Relaxed crystal structures

Na3PO3Se (R3c), relaxed in r2SCAN+rVV10:
{"group": "R3c", "cell": {"a": 8.475, "c": 11.819}, "sites": [["Na", "18b", 0.005, 0.3224, 0], ["P", "6a", 0, 0, 0.2902], ["O", "18b", 0.1586, 0.4946, 0.494], ["Se", "6a", 0, 0, 0.0997]]}

Na3POS3 (Cmc21), relaxed in r2SCAN+rVV10:
{"group": "Cmc2_1", "cell": {"a": 9.449, "b": 11.485, "c": 5.851}, "sites": [["Na", "4a", 0, 0.3698, 0.447], ["Na", "8b", 0.2028, 0.1166, 0.3973], ["P", "4a", 0, 0.2058, 0.009], ["O", "4a", 0, 0.1954, 0.2695], ["S", "4a", 0, 0.3817, 0.9264], ["S", "8b", 0.1804, 0.1329, 0.8798]]}

Na3PO3S (R3c), relaxed in r2SCAN+rVV10:
{"group": "R3c", "cell": {"a": 8.34, "c": 11.652}, "sites": [["Na", "18b", 0.0032, 0.315, 0], ["P", "6a", 0, 0, 0.286], ["O", "18b", 0.1557, 0.4931, 0.4922], ["S", "6a", 0, 0, 0.1064]]}

Na3PO2S2 (Cmc21), relaxed in r2SCAN+rVV10:
{"group": "Cmc2_1", "cell": {"a": 9.552, "b": 10.315, "c": 5.812}, "sites": [["Na", "4a", 0, 0.4059, 0.37], ["Na", "8b", 0.1885, 0.1257, 0.2594], ["P", "4a", 0, 0.2367, -0.1377], ["O", "4a", 0, 0.237, 0.1251], ["O", "4a", 0, 0.3755, 0.7635], ["S", "8b", 0.1758, 0.1396, 0.7485]]}

K3PO2S2 (Cmc21), relaxed in r2SCAN+rVV10:
{"group": "Cmc2_1", "cell": {"a": 9.877, "b": 11.675, "c": 6.422}, "sites": [["K", "4a", 0, 0.3978, 0.36], ["K", "8b", 0.1964, 0.1173, 0.2586], ["P", "4a", 0, 0.2354, 0.8587], ["O", "4a", 0, 0.2343, 0.0958], ["O", "4a", 0, 0.3587, 0.7718], ["S", "8b", 0.1691, 0.1476, 0.7525]]}

K3PO2S2 (Pnma), relaxed in r2SCAN+rVV10:
{"group": "Pnma", "cell": {"a": 7.955, "b": 10.963, "c": 8.145}, "sites": [["K", "8d", 0.4599, 0.9268, 0.2848], ["K", "4c", 0.8141, 0.25, 0.3981], ["P", "4c", 0.3008, 0.25, 0.5261], ["O", "4c", 0.4856, 0.25, 0.4761], ["O", "4c", 0.2805, 0.25, 0.7142], ["S", "8d", 0.1833, 0.0972, 0.4326]]}

Li12(PO2S2)(PO4)3 (Cm), relaxed in r2SCAN+rVV10:
{"group": "Cm", "cell": {"a": 10.921, "b": 12.573, "c": 7.385, "beta": 138.08}, "sites": [["Li", "4b", 0.247, 0.1318, 0.992], ["Li", "4b", 0.7461, 0.1199, 0.0449], ["Li", "4b", 0.1718, 0.1297, 0.4935], ["Li", "4b", 0.6404, 0.1323, 0.4387], ["Li", "4b", 0.0326, 0.2731, 0.0138], ["Li", "2a", 0.4407, 0, 0.5228], ["Li", "2a", 0.9195, 0, 0.531], ["P", "2a", 0.0429, 0, 0.0507], ["P", "2a", 0.4979, 0, 0.0075], ["P", "4b", 0.4322, 0.2507, 0.5152], ["S", "4b", 0.8761, 0.1252, 0.9105], ["O", "2a", 0.1198, 0, 0.9405], ["O", "2a", 0.1968, 0, 0.3631], ["O", "4b", 0.3821, 0.1018, 0.9064], ["O", "2a", 0.5874, 0, 0.9157], ["O", "2a", 0.6538, 0, 0.3214], ["O", "4b", 0.4394, 0.1559, 0.3891], ["O", "4b", 0.4567, 0.3578, 0.4392], ["O", "4b", 0.2438, 0.2521, 0.4042], ["O", "4b", 0.5893, 0.2407, 0.8277]]}

Li3PO2S2 (Pc), relaxed in r2SCAN+rVV10:
{"group": "Pn", "cell": {"a": 7, "b": 5.622, "c": 5.615, "beta": 92.41}, "sites": [["Li", "2a", 0.19, 0.2521, 0.028], ["Li", "2a", 0.7762, 0.3524, 0.9063], ["Li", "2a", 0.5307, 0.7932, 0.0276], ["P", "2a", 0.9604, 0.8351, 0.9498], ["S", "2a", 0.1898, 0.6381, 0.8468], ["S", "2a", 0.9757, 0.829, 0.3124], ["O", "2a", 0.7739, 0.7107, 0.8597], ["O", "2a", 0.9725, 0.0946, 0.8584]]}

Na6P2O5S3 (P1), relaxed in r2SCAN+rVV10:
{"group": "P1", "cell": {"a": 6.302, "b": 6.353, "c": 6.537, "alpha": 87.09, "beta": 84.08, "gamma": 84.45}, "sites": [["Na", "1a", 0.98, 0.32, 0.69], ["Na", "1a", 0.729, -0.0292, 0.324], ["Na", "1a", 0.2959, 0.7209, 0.0006], ["Na", "1a", 0.7766, 0.5091, 0.1811], ["Na", "1a", 0.1829, 0.7669, 0.5313], ["Na", "1a", 0.5279, 0.1952, 0.844], ["P", "1a", 0.2528, 0.3235, 0.2521], ["P", "1a", 0.7829, 0.7893, 0.7981], ["S", "1a", 0.0822, 0.1386, 0.0867], ["S", "1a", 0.3486, 0.1415, 0.4967], ["S", "1a", 0.6087, 0.6055, 0.6302], ["O", "1a", 0.4515, 0.3902, 0.1196], ["O", "1a", 0.1043, 0.5181, 0.3217], ["O", "1a", 0.6466, 0.8437, 1.0017], ["O", "1a", 0.9907, 0.6526, 0.8387], ["O", "1a", 0.83, 0.9896, 0.6661]]}

Rb3PO2S2 (Pnma), relaxed in r2SCAN+rVV10:
{"group": "Pnma", "cell": {"a": 8.306, "b": 11.243, "c": 8.458}, "sites": [["Rb", "8d", 0.4638, 0.9318, 0.2887], ["Rb", "4c", 0.8106, 0.25, 0.3989], ["P", "4c", 0.2938, 0.25, 0.5256], ["O", "4c", 0.4698, 0.25, 0.4729], ["O", "4c", 0.2769, 0.25, 0.7066], ["S", "8d", 0.1797, 0.1007, 0.4365]]}

Na3PO2S2 (Pnma), relaxed in r2SCAN:
{"group": "Pnma", "cell": {"a": 6.998, "b": 10.509, "c": 7.943}, "sites": [["Na", "8d", 0.4209, 0.9064, 0.2789], ["Na", "4c", 0.8425, 0.25, 0.3673], ["P", "4c", 0.332, 0.25, 0.5197], ["O", "4c", 0.5422, 0.25, 0.4722], ["O", "4c", 0.3145, 0.25, 0.7139], ["S", "8d", 0.1924, 0.0918, 0.4302]]}

Na3PO2S2 (P21/c), relaxed in r2SCAN:
{"group": "P2_1/c", "cell": {"a": 8.759, "b": 11.288, "c": 5.837, "beta": 86.91}, "sites": [["Na", "4e", 0.8196, 0.1255, 0.2414], ["Na", "4e", 0.5259, 0.8821, 0.2408], ["Na", "4e", 0.8885, 0.8315, 0.3665], ["P", "4e", 0.7794, 0.9398, 0.8476], ["O", "4e", 0.7689, 0.9402, 0.1097], ["O", "4e", 0.9141, 0.8657, 0.7502], ["S", "4e", 0.7999, 0.1148, 0.7364], ["S", "4e", 0.5796, 0.8736, 0.7286]]}

Li3PO2S2 (P21/c), relaxed in r2SCAN:
{"group": "P2_1/c", "cell": {"a": 8.166, "b": 10.568, "c": 5.17, "beta": 89.33}, "sites": [["Li", "4e", 0.847, 0.104, 0.2531], ["Li", "4e", 0.543, 0.8861, 0.2535], ["Li", "4e", 0.915, 0.8245, 0.3522], ["P", "4e", 0.7747, 0.9356, 0.8492], ["O", "4e", 0.7832, 0.9334, 0.1479], ["O", "4e", 0.9142, 0.8544, 0.7307], ["S", "4e", 0.793, 0.1213, 0.735], ["S", "4e", 0.5531, 0.8707, 0.741]]}

Na3PO2S2 (Pca21), relaxed in r2SCAN+rVV10:
{"group": "Pca2_1", "cell": {"a": 11.243, "b": 8.576, "c": 5.814}, "sites": [["Na", "4a", 0.1194, 0.8098, 0.245], ["Na", "4a", 0.8775, 0.5239, 0.1881], ["Na", "4a", 0.825, 0.8898, 0.3526], ["P", "4a", 0.9421, 0.7811, 0.8253], ["O", "4a", 0.9351, 0.77, 0.0871], ["O", "4a", 0.8707, 0.9187, 0.7308], ["S", "4a", 0.1198, 0.8008, 0.7333], ["S", "4a", 0.8769, 0.5778, 0.6824]]}

Cs3PO2S2 (Pnma), relaxed in r2SCAN:
{"group": "Pnma", "cell": {"a": 8.648, "b": 11.846, "c": 9.173}, "sites": [["Cs", "8d", 0.4666, 0.9323, 0.2853], ["Cs", "4c", 0.8077, 0.25, 0.3867], ["P", "4c", 0.2891, 0.25, 0.5221], ["O", "4c", 0.4584, 0.25, 0.4743], ["O", "4c", 0.2709, 0.25, 0.6885], ["S", "8d", 0.18, 0.1075, 0.4391]]}

Cs3PO2S2 (Pnma), relaxed in r2SCAN+rVV10:
{"group": "Pnma", "cell": {"a": 8.716, "b": 11.49, "c": 8.914}, "sites": [["Cs", "8d", 0.4658, 0.936, 0.2919], ["Cs", "4c", 0.8063, 0.25, 0.3971], ["P", "4c", 0.2857, 0.25, 0.5229], ["O", "4c", 0.4518, 0.25, 0.4673], ["O", "4c", 0.2741, 0.25, 0.6948], ["S", "8d", 0.1744, 0.104, 0.4408]]}

Li3PO2S2 (Pca21), relaxed in r2SCAN:
{"group": "Pca2_1", "cell": {"a": 10.645, "b": 8.108, "c": 5.167}, "sites": [["Li", "4a", 0.0988, 0.8449, 0.256], ["Li", "4a", 0.8835, 0.5404, 0.2299], ["Li", "4a", 0.8222, 0.9158, 0.3455], ["P", "4a", 0.9347, 0.7747, 0.8395], ["O", "4a", 0.9297, 0.781, 0.1385], ["O", "4a", 0.8551, 0.916, 0.7222], ["S", "4a", 0.1199, 0.795, 0.7339], ["S", "4a", 0.8711, 0.5524, 0.7201]]}

Li3PO2S2 (P21/c), relaxed in r2SCAN+rVV10:
{"group": "P2_1/c", "cell": {"a": 8.094, "b": 10.488, "c": 5.153, "beta": 89.4}, "sites": [["Li", "4e", 0.8435, 0.106, 0.2535], ["Li", "4e", 0.5425, 0.8851, 0.2543], ["Li", "4e", 0.9159, 0.8246, 0.3536], ["P", "4e", 0.7744, 0.9358, 0.8501], ["O", "4e", 0.783, 0.9335, 0.1497], ["O", "4e", 0.9154, 0.8545, 0.7311], ["S", "4e", 0.7914, 0.123, 0.7356], ["S", "4e", 0.5511, 0.87, 0.7408]]}

Li3PO2S2 (Pbca), relaxed in r2SCAN+rVV10:
{"group": "Pbca", "cell": {"a": 16.112, "b": 10.532, "c": 5.153}, "sites": [["Li", "8c", 0.4203, 0.1026, 0.256], ["Li", "8c", 0.2702, 0.8828, 0.2327], ["Li", "8c", 0.4579, 0.8228, 0.3491], ["P", "8c", 0.3874, 0.9357, 0.8429], ["O", "8c", 0.3907, 0.9306, 0.1427], ["O", "8c", 0.4587, 0.856, 0.7254], ["S", "8c", 0.3957, 0.1233, 0.7389], ["S", "8c", 0.2758, 0.8705, 0.7227]]}

Li3PO2S2 (P21), relaxed in r2SCAN+rVV10:
{"group": "P2_1", "cell": {"a": 6.043, "b": 5.26, "c": 7.113, "beta": 94.81}, "sites": [["Li", "2a", 0.3726, 0.02, 0.9443], ["Li", "2a", 0.292, 0.8817, 0.5124], ["Li", "2a", 0.9019, 0.9005, 0.8214], ["P", "2a", 0.7945, -0.0025, 0.223], ["O", "2a", 0.653, 0.8937, 0.0492], ["O", "2a", 0.7842, 0.2902, 0.236], ["S", "2a", 0.6999, 0.851, 0.4675], ["S", "2a", 0.1152, 0.8893, 0.1909]]}
